Relaxed structures from a DFT study of interstitial H near the interface of SiO2 on Si(001) (model 2)

They can include metastable forms and reference structures, such as a clean host or a free molecule. Learned potentials proposed many of the starting structures, and made any amorphous part.

A periodic cell (H7O84Si167, net moment 1 μB), relaxed in r2SCAN:
258
Lattice="12.1738 0 0 0 12.1738 0 0.0833 -0.0539 29.9199" pbc="T T T"
Si 9.109 6.65 0.348
Si 7.1 10.496 0.541
Si 4.251 5.221 0.656
Si 0.862 0.418 0.819
O 9.176 4.904 0.753
H 3.585 1.135 1.043
O 3.928 6.745 1.1
Si 11.1 7.755 1.128
O 1.948 11.404 1.149
Si 4.975 1.63 1.233
Si 0.228 4.219 1.192
O 7.823 7.201 1.174
Si 10.776 11.865 1.329
O 2.956 9.069 1.858
Si 7.331 8.567 2.04
Si 6.181 12.053 2.223
Si 1.075 2.327 2.29
Si 4.757 3.666 2.349
Si 9.688 1.573 2.407
Si 3.529 7.632 2.42
Si 10.917 9.753 2.414
Si 2.461 10.532 2.437
Si 8.859 4.118 2.457
Si 12.044 6.102 2.498
Si 6.717 4.255 3.54
Si 7.913 0.65 3.642
Si 5.535 7.981 3.574
Si 9.029 9.163 3.64
Si 4.315 11.456 3.601
Si 2.927 3 3.654
Si 1.786 6.683 3.727
Si 11.52 1.858 3.817
Si 10.279 5.416 3.842
Si 0.579 10.211 3.804
Si 6.093 6.096 4.916
Si 3.646 1.151 4.95
Si 7.259 2.45 5.005
Si 9.632 7.324 5.044
Si 4.895 9.712 5.047
Si 8.472 10.985 5.015
Si 2.381 4.828 5.051
Si 12.15 12.129 5.054
Si 10.977 3.653 5.208
Si 1.183 8.439 5.171
Si 4.263 5.465 6.331
Si 1.836 0.562 6.37
Si 5.436 1.826 6.36
Si 9.083 3.019 6.425
Si 7.838 6.688 6.402
Si 11.48 7.868 6.445
Si 3.061 9.09 6.419
Si 6.681 10.36 6.406
Si 10.314 11.53 6.393
Si 0.623 4.266 6.513
Si 6.066 0.009 7.742
Si 4.846 3.648 7.738
Si 9.716 1.181 7.76
Si 1.237 2.381 7.774
Si 8.478 4.858 7.768
Si 12.133 6.083 7.835
Si 3.649 7.264 7.757
Si 7.259 8.523 7.762
Si 10.919 9.723 7.778
Si 2.439 10.931 7.76
Si 7.898 0.579 9.113
Si 11.563 1.769 9.117
Si 3.042 3.023 9.134
Si 6.665 4.242 9.131
Si 1.814 6.711 9.143
Si 5.444 7.912 9.131
Si 9.088 9.115 9.122
Si 0.596 10.329 9.117
Si 4.257 11.571 9.114
Si 10.299 5.45 9.157
Si 3.651 1.194 10.506
Si 7.273 2.384 10.472
Si 10.928 3.591 10.467
Si 2.421 4.865 10.471
Si 6.08 6.095 10.479
Si 9.71 7.313 10.489
Si 1.208 8.537 10.516
Si 4.846 9.755 10.487
Si 8.506 10.941 10.491
Si 12.175 12.129 10.515
Si 9.103 2.955 11.819
Si 0.581 4.243 11.799
Si 4.258 5.476 11.823
Si 6.675 10.365 11.843
Si 1.841 0.559 11.884
Si 5.471 1.785 11.876
Si 7.896 6.725 11.853
Si 11.527 7.935 11.859
Si 3.028 9.183 11.874
Si 10.344 11.498 11.874
Si 1.235 2.436 13.148
Si 8.49 4.822 13.097
Si 12.108 6.067 13.138
Si 3.674 7.33 13.146
Si 9.699 1.131 13.217
Si 4.892 3.653 13.183
Si 7.336 8.597 13.22
Si 10.966 9.718 13.328
Si 6.024 12.122 13.272
Si 2.418 10.94 13.359
Si 1.79 6.732 14.386
Si 11.586 1.789 14.46
Si 3.07 3.034 14.506
Si 6.732 4.263 14.534
Si 10.259 5.423 14.475
Si 5.507 7.953 14.514
Si 7.861 0.515 14.608
Si 9.123 9.161 14.708
Si 0.587 10.342 14.774
Si 4.257 11.498 14.758
Si 2.533 4.976 15.701
Si 10.963 3.595 15.788
Si 6.344 6.198 15.821
Si 7.395 2.443 15.862
Si 9.392 7.11 15.88
Si 12.143 0.141 16.028
Si 3.659 1.282 15.969
Si 1.151 8.344 15.979
Si 4.855 9.565 16.12
Si 8.485 10.981 16.163
O 7.857 6.651 16.445
Si 0.602 4.479 16.963
Si 4.216 6.026 17.038
Si 11.48 7.286 17.138
Si 5.559 1.987 17.203
Si 9.347 2.6 17.201
Si 10.097 0.27 17.262
Si 3.208 8.218 17.293
Si 1.79 0.909 17.354
Si 6.75 9.951 17.545
O 12.111 5.85 17.611
O 5.309 3.327 18.095
H 2.158 11.951 18.242
O 6.021 0.845 18.255
Si 1.457 2.999 18.525
O 11.338 8.089 18.538
O 9.142 3.37 18.665
Si 4.267 4.401 18.714
O 3.006 8.524 18.9
Si 6.027 11.602 19.018
O 2.886 3.61 19.053
O 9.904 10.165 19.209
O 8.841 7.844 19.439
Si 7.287 8.39 19.352
Si 10.489 11.659 19.421
O 6.264 7.116 19.489
Si 10.249 8.643 19.571
O 4.535 11.358 19.617
O 0.477 2.919 19.816
O 12.063 11.684 19.871
O 4.887 4.934 20.113
Si 8.913 3.216 20.265
O 7.07 11.704 20.26
O 7.89 1.996 20.53
Si 2.948 8.324 20.507
H 7.058 9.201 20.57
O 9.649 0.085 20.675
Si 5.397 6.367 20.657
O 2.341 0.034 20.805
O 1.454 7.889 20.947
Si 8.116 0.477 21.038
O 10.319 2.882 20.987
O 8.276 4.521 20.994
O 4.09 7.272 21.002
O 10.985 8.648 21.001
Si 3.662 11.267 20.969
Si 11.903 2.74 21.227
O 3.237 9.736 21.22
Si 0.765 12.097 21.183
Si 12.214 7.891 21.735
O 0.174 1.295 21.797
O 11.729 6.354 21.82
O 6.343 6.026 21.939
O 4.576 11.709 22.218
O 0.14 3.832 22.327
Si 7.373 4.822 22.321
O 0.683 10.954 22.295
H 7.922 0.346 22.483
O 6.601 3.458 22.755
Si 12.04 5.277 22.969
O 0.153 8.609 23.196
O 8.284 5.245 23.606
Si 0.088 10.187 23.568
O 5.002 1.577 23.718
O 1.196 5.785 23.715
Si 4.625 0.015 23.753
O 10.751 10.724 23.798
Si 6.141 2.646 24.078
O 10.858 5.307 24.056
O 3.16 11.965 24.407
Si 9.459 4.814 24.646
O 5.725 11.388 24.617
O 8.233 10.646 24.716
O 7.37 1.837 24.768
O 9.57 3.2 24.774
O 6.369 8.857 24.912
O 1.005 10.494 24.876
O 3.285 5.232 25.027
O 5.663 6.322 24.974
Si 9.751 11.088 25.014
O 5.517 3.713 25.11
O 9.705 0.536 25.201
Si 1.703 5.438 25.193
Si 6.763 10.376 25.309
Si 8.854 1.901 25.416
Si 4.785 5.076 25.525
Si 2.419 11.02 25.48
O 1.013 4.03 25.648
Si 6.075 7.601 25.868
O 3.384 9.775 25.85
O 9.254 5.511 26.109
O 1.346 6.684 26.172
O 10.29 10.173 26.236
O 2.965 2.532 26.581
O 0.49 1.614 26.836
Si 1.423 2.962 26.801
O 7.387 7.253 26.751
O 4.872 7.929 26.895
O 6.745 10.485 26.942
O 2.173 11.797 26.876
O 8.729 2.166 27
O 4.774 5.14 27.144
H 3.652 2.619 27.251
Si 8.263 6.016 27.288
Si 3.79 9.063 27.253
O 12.064 8.531 27.487
Si 1.171 7.497 27.564
Si 11.156 9.896 27.565
Si 0.92 0.266 27.666
O 7.34 4.74 27.681
O 12.008 11.256 27.795
O 2.469 8.408 27.901
O 5.467 2.884 28.14
O 1.183 3.738 28.19
Si 5.822 4.472 28.162
O 5.757 0.268 28.296
O 4.492 10.104 28.286
Si 5.96 10.819 28.348
O 9.202 0.089 28.493
Si 8.918 1.677 28.51
H 10.732 4.857 28.66
O 1.098 6.346 28.718
O 8.983 6.548 28.655
O 10.085 9.787 28.795
Si 5.99 1.663 29.094
O 1.265 0.748 29.174
O 10.082 2.535 29.246
Si 1.525 4.868 29.286
O 7.572 1.952 29.358
O 3.116 4.726 29.594
O 5.667 5.133 29.629
Si 9.415 11.066 29.617
Si 10.558 3.972 29.825
H 12.059 7.983 29.903

A periodic cell (H7O84Si167, charge -1), relaxed in r2SCAN:
258
Lattice="12.1738 0 0 0 12.1738 0 0.0833 -0.0539 29.9199" pbc="T T T"
H 0.432 8.37 0.216
O 10.197 7.417 0.326
Si 6.998 10.776 0.535
Si 4.112 5.298 0.692
Si 0.93 0.423 0.829
O 7.579 7.882 0.833
O 8.411 5.494 0.874
H 3.541 1.252 1.127
Si 10.04 3.021 1.06
O 3.919 6.847 1.115
Si 11.555 7.901 1.147
Si 4.926 1.788 1.228
Si 12.175 4.116 1.226
O 2.038 11.439 1.176
Si 8.907 7.014 1.287
Si 10.901 11.67 1.264
O 2.959 9.117 1.943
Si 7.187 8.948 2.034
Si 6.156 0.085 2.221
Si 8.665 4.532 2.198
Si 1.125 2.358 2.301
Si 4.738 3.787 2.379
Si 9.927 1.183 2.485
Si 12.132 6.088 2.498
Si 3.547 7.678 2.473
Si 11.054 9.716 2.513
Si 2.51 10.595 2.497
Si 7.947 0.663 3.65
Si 6.729 4.265 3.571
Si 5.552 8.064 3.605
Si 9.042 9.116 3.552
Si 4.362 11.526 3.634
Si 2.955 3.031 3.684
Si 10.206 5.548 3.698
Si 1.832 6.676 3.773
Si 11.642 1.861 3.89
Si 0.651 10.293 3.9
Si 6.146 6.147 4.914
Si 3.683 1.194 4.988
Si 7.313 2.475 5.012
Si 8.538 10.962 4.987
Si 10.968 3.752 5.11
Si 2.423 4.843 5.101
Si 9.673 7.371 5.053
Si 4.917 9.768 5.084
Si 0.051 -0.002 5.173
Si 1.223 8.458 5.2
Si 4.323 5.491 6.339
Si 1.905 0.604 6.446
Si 5.496 1.839 6.372
Si 9.14 3.065 6.41
Si 7.888 6.722 6.409
Si 3.091 9.125 6.448
Si 6.741 10.387 6.405
Si 10.332 11.562 6.416
Si 0.612 4.287 6.49
Si 11.507 7.895 6.467
Si 4.902 3.67 7.742
Si 6.112 0.02 7.751
Si 9.749 1.223 7.76
Si 1.257 2.433 7.792
Si 8.514 4.886 7.765
Si 12.164 6.1 7.837
Si 3.69 7.287 7.763
Si 7.291 8.547 7.767
Si 10.946 9.75 7.791
Si 2.478 10.952 7.804
Si 7.935 0.608 9.116
Si 11.59 1.794 9.127
Si 3.079 3.056 9.132
Si 6.709 4.261 9.138
Si 1.848 6.721 9.139
Si 5.48 7.932 9.138
Si 9.116 9.134 9.127
Si 0.619 10.353 9.132
Si 4.305 11.584 9.133
Si 10.33 5.471 9.159
Si 3.678 1.215 10.501
Si 7.301 2.402 10.479
Si 10.951 3.611 10.473
Si 2.455 4.886 10.476
Si 6.109 6.111 10.481
Si 9.732 7.327 10.49
Si 1.232 8.547 10.512
Si 4.878 9.765 10.498
Si 8.533 10.959 10.49
Si 12.195 12.15 10.523
Si 9.127 2.968 11.825
Si 0.609 4.257 11.796
Si 4.286 5.491 11.828
Si 6.706 10.376 11.845
Si 1.867 0.572 11.877
Si 5.494 1.801 11.874
Si 7.919 6.738 11.854
Si 11.549 7.945 11.854
Si 3.051 9.192 11.87
Si 10.364 11.511 11.877
Si 1.257 2.444 13.141
Si 8.502 4.832 13.096
Si 12.124 6.077 13.131
Si 3.691 7.342 13.147
Si 9.713 1.138 13.217
Si 4.911 3.663 13.183
Si 7.357 8.605 13.222
Si 10.98 9.723 13.323
Si 2.433 10.947 13.349
Si 6.039 12.13 13.264
Si 11.606 1.79 14.445
Si 1.8 6.743 14.378
Si 3.088 3.037 14.501
Si 6.746 4.269 14.534
Si 10.272 5.433 14.465
Si 5.523 7.96 14.512
Si 7.87 0.517 14.602
Si 9.139 9.163 14.709
Si 4.271 11.5 14.745
Si 0.6 10.342 14.761
Si 2.538 4.981 15.681
Si 10.97 3.597 15.761
Si 6.352 6.202 15.82
Si 7.396 2.441 15.855
Si 9.401 7.111 15.877
Si 12.15 0.134 16.008
Si 3.671 1.276 15.959
Si 1.15 8.347 15.975
Si 4.857 9.569 16.109
Si 8.486 10.979 16.158
O 7.866 6.654 16.447
Si 0.606 4.475 16.931
Si 4.211 6.029 17.024
Si 11.482 7.277 17.136
Si 10.105 0.264 17.243
Si 5.563 1.979 17.201
Si 9.36 2.587 17.165
Si 1.796 0.889 17.33
Si 3.206 8.226 17.277
Si 6.738 9.952 17.541
O 12.125 5.841 17.598
O 5.286 3.318 18.086
H 2.16 11.94 18.23
O 6.037 0.846 18.259
Si 1.432 2.971 18.478
O 9.157 3.352 18.626
O 11.32 8.05 18.551
Si 4.226 4.387 18.683
O 3 8.555 18.879
O 2.85 3.587 19.028
Si 6.016 11.6 19.019
O 9.89 10.148 19.155
Si 7.25 8.377 19.344
O 8.806 7.836 19.429
Si 10.486 11.635 19.397
O 6.222 7.105 19.476
Si 10.217 8.629 19.555
O 4.518 11.385 19.614
O 0.41 2.864 19.736
O 12.056 11.641 19.86
O 4.816 4.928 20.087
Si 8.884 3.192 20.215
O 7.058 11.669 20.267
O 7.896 1.945 20.469
Si 2.919 8.348 20.483
Si 5.332 6.357 20.629
H 7.018 9.178 20.568
O 9.649 0.044 20.662
O 2.311 0.037 20.804
O 8.145 4.472 20.878
O 1.415 7.938 20.905
Si 8.118 0.445 21.023
O 10.283 2.926 20.983
O 4.037 7.273 20.977
O 10.937 8.662 20.992
Si 3.643 11.284 20.966
Si 11.873 2.737 21.173
O 3.23 9.749 21.209
Si 0.735 12.088 21.178
O 11.724 6.357 21.748
Si 12.181 7.904 21.703
O 0.124 1.291 21.758
O 6.253 5.975 21.911
O 0.19 3.846 22.222
Si 7.268 4.741 22.229
O 4.55 11.733 22.215
O 0.65 10.965 22.31
H 7.931 0.346 22.473
O 6.525 3.371 22.703
Si 12.013 5.264 22.891
O 0.118 8.602 23.169
O 8.225 5.165 23.456
Si 12.213 10.176 23.564
O 1.1 5.803 23.718
Si 4.579 -0.006 23.767
O 4.914 1.566 23.771
O 10.692 10.697 23.77
O 10.779 5.223 23.907
Si 6.071 2.633 24.081
O 3.124 11.865 24.405
Si 9.39 4.681 24.469
O 9.533 3.067 24.555
O 5.708 11.388 24.602
O 7.287 1.847 24.827
O 8.186 10.575 24.758
O 5.542 6.36 24.945
O 0.946 10.459 24.881
O 3.185 5.207 24.962
O 6.277 8.866 24.962
Si 9.703 11.043 25.007
O 5.459 3.758 25.05
O 9.622 0.484 25.186
Si 1.61 5.418 25.189
Si 6.703 10.373 25.349
Si 8.818 1.876 25.383
Si 4.684 5.095 25.476
Si 2.369 10.95 25.498
O 0.923 4.002 25.627
O 9.098 5.294 25.92
Si 6.026 7.579 25.889
O 3.294 9.684 25.899
O 1.267 6.643 26.195
O 10.304 10.153 26.208
O 2.906 2.483 26.463
O 7.381 7.178 26.67
O 0.449 1.579 26.837
Si 1.382 2.928 26.763
O 2.136 11.764 26.87
O 8.835 2.237 26.954
O 4.864 7.902 26.967
O 6.645 10.553 26.973
H 3.616 2.587 27.109
O 4.631 5.152 27.09
Si 8.241 5.887 27.158
Si 3.725 8.985 27.308
O 12.01 8.521 27.513
Si 1.07 7.438 27.602
Si 11.11 9.887 27.576
Si 0.896 0.242 27.675
O 7.201 4.734 27.658
O 11.987 11.232 27.826
O 2.421 8.279 27.95
O 5.296 2.914 28.082
Si 5.678 4.5 28.125
O 5.461 0.311 28.247
O 1.235 3.698 28.157
H 9.168 6.281 28.207
O 4.399 10.064 28.321
Si 5.813 10.888 28.361
O 9.233 0.161 28.484
Si 8.868 1.739 28.484
O 0.863 6.275 28.724
O 9.986 9.828 28.749
Si 5.826 1.691 29.024
O 1.288 0.731 29.17
O 7.424 1.895 29.184
Si 1.295 4.804 29.318
O 9.885 2.63 29.366
O 5.444 5.149 29.574
Si 9.368 11.112 29.587
O 2.846 4.811 29.823

A periodic cell (H7O84Si167, charge +1), relaxed in r2SCAN:
258
Lattice="12.1738 0 0 0 12.1738 0 0.0833 -0.0539 29.9199" pbc="T T T"
H 12.121 8.207 0.054
Si 9.101 6.907 0.207
Si 7.039 10.71 0.519
Si 4.095 5.231 0.653
Si 0.952 0.393 0.817
O 8.77 5.409 0.791
O 7.842 7.757 0.785
H 3.505 1.21 1.142
O 3.839 6.775 1.055
Si 11.181 7.751 1.092
O 2.062 11.408 1.13
Si 4.892 1.73 1.23
Si 0.069 4.093 1.243
Si 10.109 3.011 1.281
Si 10.954 11.585 1.281
O 2.983 9.086 1.874
Si 7.32 8.804 1.96
Si 6.142 0.014 2.202
Si 1.152 2.312 2.307
Si 8.747 4.628 2.27
Si 4.726 3.745 2.357
Si 3.538 7.639 2.41
Si 2.518 10.55 2.45
Si 9.909 1.064 2.479
Si 12.072 6.075 2.473
Si 11.002 9.619 2.502
Si 6.721 4.291 3.522
Si 5.576 8.005 3.511
Si 7.903 0.65 3.637
Si 9.023 9.193 3.636
Si 4.347 11.484 3.619
Si 2.962 3.001 3.695
Si 1.806 6.679 3.72
Si 10.283 5.507 3.835
Si 0.649 10.216 3.838
Si 11.634 1.819 3.864
Si 6.124 6.134 4.9
Si 3.68 1.156 4.979
Si 7.308 2.489 4.976
Si 4.932 9.711 5.027
Si 8.485 10.996 5.03
Si 10.959 3.667 5.15
Si 2.391 4.837 5.06
Si 9.635 7.374 5.072
Si 0.038 12.106 5.125
Si 1.227 8.43 5.186
Si 5.489 1.833 6.347
Si 4.29 5.48 6.316
Si 1.887 0.566 6.415
Si 9.106 3.037 6.423
Si 7.85 6.703 6.414
Si 11.504 7.896 6.45
Si 3.104 9.093 6.42
Si 6.698 10.358 6.414
Si 10.332 11.543 6.41
Si 0.61 4.271 6.484
Si 6.096 0.016 7.741
Si 4.883 3.658 7.72
Si 9.736 1.198 7.764
Si 1.245 2.4 7.772
Si 8.496 4.872 7.77
Si 12.139 6.088 7.823
Si 3.68 7.27 7.757
Si 7.276 8.531 7.777
Si 10.937 9.735 7.793
Si 2.476 10.924 7.779
Si 7.92 0.586 9.116
Si 11.582 1.78 9.122
Si 3.064 3.039 9.116
Si 6.686 4.248 9.132
Si 1.83 6.713 9.127
Si 5.463 7.917 9.143
Si 9.106 9.121 9.132
Si 0.62 10.337 9.124
Si 4.289 11.578 9.122
Si 10.316 5.46 9.16
Si 3.665 1.207 10.496
Si 7.288 2.39 10.472
Si 10.942 3.599 10.47
Si 2.441 4.873 10.462
Si 6.099 6.099 10.483
Si 9.725 7.317 10.495
Si 1.224 8.535 10.511
Si 4.867 9.761 10.494
Si 8.524 10.948 10.496
Si 12.193 12.137 10.518
Si 9.116 2.96 11.82
Si 0.6 4.249 11.793
Si 4.272 5.482 11.821
Si 6.694 10.37 11.847
Si 1.858 0.568 11.88
Si 5.482 1.793 11.872
Si 7.91 6.73 11.858
Si 11.544 7.938 11.858
Si 3.042 9.188 11.87
Si 10.361 11.504 11.876
Si 1.248 2.442 13.145
Si 8.501 4.825 13.098
Si 12.122 6.07 13.134
Si 3.687 7.336 13.144
Si 9.71 1.135 13.216
Si 4.902 3.658 13.181
Si 7.349 8.601 13.223
Si 10.979 9.721 13.327
Si 6.032 12.128 13.268
Si 2.429 10.945 13.353
Si 1.801 6.738 14.382
Si 11.598 1.794 14.454
Si 3.081 3.038 14.505
Si 6.74 4.267 14.532
Si 10.271 5.426 14.47
Si 5.516 7.958 14.514
Si 7.868 0.517 14.602
Si 9.135 9.164 14.708
Si 0.597 10.346 14.77
Si 4.266 11.501 14.754
Si 2.542 4.981 15.695
Si 10.971 3.599 15.78
Si 6.351 6.201 15.82
Si 7.398 2.444 15.855
Si 9.401 7.112 15.877
Si 12.148 0.142 16.021
Si 3.665 1.282 15.966
Si 1.157 8.347 15.975
Si 4.858 9.568 16.119
Si 8.486 10.982 16.16
O 7.867 6.652 16.439
Si 0.609 4.482 16.954
Si 4.221 6.03 17.036
Si 11.486 7.287 17.135
Si 5.564 1.986 17.201
Si 9.351 2.601 17.186
Si 10.099 0.273 17.251
Si 1.793 0.905 17.347
Si 3.209 8.221 17.292
Si 6.748 9.952 17.544
O 12.122 5.852 17.605
O 5.31 3.327 18.088
H 2.161 11.946 18.233
O 6.031 0.845 18.251
Si 1.454 2.994 18.512
O 11.337 8.088 18.535
O 9.139 3.372 18.646
Si 4.262 4.396 18.705
O 2.997 8.53 18.897
O 2.883 3.601 19.042
Si 6.023 11.604 19.018
O 9.889 10.162 19.188
Si 7.279 8.384 19.349
O 8.832 7.836 19.423
Si 10.48 11.653 19.408
O 6.25 7.115 19.491
Si 10.236 8.641 19.556
O 4.527 11.371 19.613
O 0.463 2.913 19.795
O 12.053 11.67 19.861
O 4.87 4.931 20.106
Si 8.9 3.211 20.243
O 7.057 11.696 20.269
O 7.883 1.986 20.505
Si 2.937 8.332 20.504
H 7.058 9.196 20.568
O 9.643 0.077 20.665
Si 5.375 6.364 20.65
O 2.324 0.033 20.796
O 1.44 7.913 20.95
Si 8.111 0.474 21.028
O 10.304 2.888 20.974
O 8.244 4.508 20.969
O 4.069 7.269 20.999
O 10.964 8.654 20.991
Si 3.651 11.275 20.962
Si 11.889 2.738 21.205
O 3.241 9.741 21.218
Si 0.749 12.095 21.172
Si 12.194 7.902 21.726
O 0.155 1.294 21.781
O 11.722 6.361 21.806
O 6.311 6.006 21.936
O 4.552 11.732 22.218
O 0.13 3.833 22.304
Si 7.341 4.799 22.294
O 0.665 10.959 22.295
H 7.926 0.361 22.478
O 6.587 3.425 22.746
Si 12.023 5.274 22.946
O 0.11 8.616 23.192
O 8.254 5.225 23.576
Si 12.222 10.196 23.556
O 1.171 5.77 23.717
Si 4.587 0.016 23.756
O 4.957 1.582 23.752
O 10.711 10.751 23.777
O 10.832 5.297 24.028
Si 6.11 2.644 24.079
O 3.131 11.925 24.414
Si 9.432 4.796 24.601
O 5.696 11.403 24.619
O 9.555 3.18 24.741
O 8.199 10.651 24.749
O 7.329 1.848 24.819
O 5.603 6.354 24.927
O 6.324 8.881 24.945
O 0.951 10.491 24.878
Si 9.723 11.093 25.004
O 5.5 3.737 25.093
O 3.237 5.196 25.064
O 9.663 0.535 25.246
Si 1.649 5.387 25.193
Si 6.722 10.398 25.328
Si 8.831 1.912 25.414
Si 4.76 5.097 25.496
Si 2.378 10.981 25.48
O 0.973 3.959 25.607
Si 6.028 7.601 25.861
O 3.308 9.712 25.865
O 9.197 5.459 26.071
O 1.26 6.599 26.202
O 10.292 10.182 26.213
O 2.886 2.42 26.647
O 7.344 7.232 26.73
O 0.43 1.544 26.822
Si 1.351 2.901 26.78
O 4.83 7.897 26.903
O 2.149 11.75 26.883
O 8.749 2.23 27.017
O 6.681 10.548 26.965
O 4.798 5.176 27.115
H 3.611 2.745 27.19
Si 8.278 6.04 27.265
Si 3.714 8.994 27.264
O 11.993 8.49 27.49
Si 1.076 7.429 27.581
Si 11.119 9.872 27.553
Si 0.9 0.219 27.668
O 7.364 4.797 27.821
O 12.005 11.196 27.849
O 2.406 8.302 27.914
O 5.453 2.918 28.081
O 1.055 3.7 28.145
Si 5.804 4.508 28.165
O 5.474 0.276 28.251
O 4.418 10.033 28.305
Si 5.827 10.851 28.337
Si 8.797 1.706 28.51
O 9.165 6.614 28.504
O 9.44 0.257 28.625
O 0.907 6.287 28.742
O 9.982 9.807 28.738
Si 5.803 1.651 29.039
O 1.258 0.738 29.167
H 9.371 3.803 29.179
O 7.416 1.761 29.3
Si 1.303 4.792 29.286
O 9.687 2.901 29.397
O 5.501 5.117 29.621
Si 9.425 11.089 29.624
O 2.885 4.704 29.702
